Relaxed structures: I4/mmm In(110) on Fm-3m PrH2(111)

6 cells of In(110) on 5 of PrH2(111), with [1-1-1] along [1-21]; the film is strained by +2.2% and −1.8% in the plane and −0.1% along its normal. The learned potential PET-MAD placed the film on the substrate, for up to three pairs of terminations. DFT then relaxed up to 6 Å on each side of the interface, with the rest of the substrate held and the rest of the film rigid, and the same atoms of each slab alone.

The interface (H40In30Pr20), relaxed in r2SCAN+rVV10:
90
Lattice="0 6.787 0 -9.7962 -3.3935 0 0 0 35.84" pbc="T T F"
H -5.882 -1.132 6.567
H -7.841 2.262 6.567
H -3.923 2.262 6.567
H -0.004 2.262 6.567
H -1.963 5.655 6.567
Pr -7.84 -0.003 7.51
Pr -3.921 -0.003 7.51
Pr -5.88 3.391 7.51
Pr -1.962 3.391 7.51
Pr -0.003 6.784 7.51
H -7.846 -2.266 8.284
H -5.887 1.128 8.284
H -1.968 1.128 8.284
H -3.927 4.521 8.284
H -0.009 4.521 8.284
H -7.838 0.001 9.851
H -3.919 0.001 9.851
H -0.001 0.001 9.851
H -5.879 3.395 9.851
H -1.96 3.395 9.851
Pr -7.836 -2.263 10.732
Pr -5.877 1.13 10.732
Pr -1.959 1.13 10.732
Pr -3.918 4.524 10.732
Pr 0.001 4.524 10.732
H -5.878 -1.131 11.589
H -7.837 2.262 11.589
H -3.918 2.262 11.589
H 0 2.262 11.589
H -1.959 5.656 11.589
H -3.913 4.531 13.146
H -0.003 4.531 13.145
H -7.832 -2.256 13.152
H -5.881 1.137 13.152
H -1.959 1.138 13.15
Pr -9.789 -1.119 13.902
Pr -5.863 -1.129 13.903
Pr -7.851 2.266 13.904
Pr -3.926 2.274 13.903
Pr -1.957 5.657 13.905
H -9.795 -3.381 14.814
H -7.829 0.004 14.784
H -3.916 0.01 14.812
H -5.884 3.398 14.789
H -1.96 3.397 14.762
H -9.762 -1.082 16.325
H -5.821 -1.13 16.325
H -7.887 2.261 16.321
H -3.95 2.309 16.325
H -1.952 5.625 16.322
H -1.955 1.136 16.724
H -7.861 -2.248 16.964
H -5.848 1.146 16.986
Pr -1.958 3.404 17.142
Pr -7.799 0.021 17.179
Pr -3.888 0.008 17.217
Pr -0.022 0.005 17.221
Pr -5.913 3.411 17.191
H -9.783 1.133 17.31
H -3.931 4.528 17.281
In -8.575 -1.58 19.938
In -5.335 -1.439 19.912
In -1.924 1.672 19.918
In -5.059 1.841 19.943
In -8.297 1.982 19.904
In -1.935 5.331 19.888
In -3.587 0.06 22.142
In -0.285 0.08 22.146
In -6.867 0.193 22.124
In -3.535 3.549 22.113
In -6.792 3.583 22.139
In -0.313 3.584 22.093
In -8.555 -1.961 24.569
In -8.555 1.433 24.569
In -5.289 1.433 24.569
In -2.024 1.433 24.569
In -5.289 4.826 24.569
In -2.024 4.826 24.569
In -6.921 -0.269 26.902
In -3.655 -0.269 26.902
In -6.921 3.124 26.902
In -3.655 3.124 26.902
In -0.39 3.124 26.902
In -0.39 6.518 26.902
In -8.553 -1.962 29.235
In -8.553 1.431 29.235
In -5.288 1.431 29.235
In -2.022 1.431 29.235
In -5.288 4.825 29.235
In -2.022 4.825 29.235

The strained slab of I4/mmm In(110) alone (In30), relaxed in r2SCAN+rVV10:
30
Lattice="0 6.787 0 -9.7962 -3.3935 0 0 0 22.4" pbc="T T F"
In -8.458 -1.59 6.48
In -5.19 -1.567 6.484
In -8.458 1.81 6.48
In -5.194 1.823 6.48
In -1.929 1.82 6.481
In -1.926 5.22 6.482
In -6.816 0.126 8.839
In -3.549 0.136 8.841
In -0.283 0.133 8.843
In -6.812 3.519 8.839
In -3.546 3.526 8.839
In -0.282 3.524 8.835
In -8.415 -1.53 11.2
In -5.15 -1.53 11.2
In -8.415 1.864 11.2
In -5.15 1.864 11.2
In -1.885 1.864 11.2
In -1.885 5.257 11.2
In -6.781 0.162 13.533
In -3.516 0.162 13.533
In -0.251 0.162 13.533
In -6.781 3.555 13.533
In -3.516 3.555 13.533
In -0.251 3.555 13.533
In -8.414 -1.531 15.866
In -5.149 -1.531 15.866
In -8.414 1.862 15.866
In -5.149 1.863 15.866
In -1.883 1.863 15.866
In -1.883 5.256 15.866
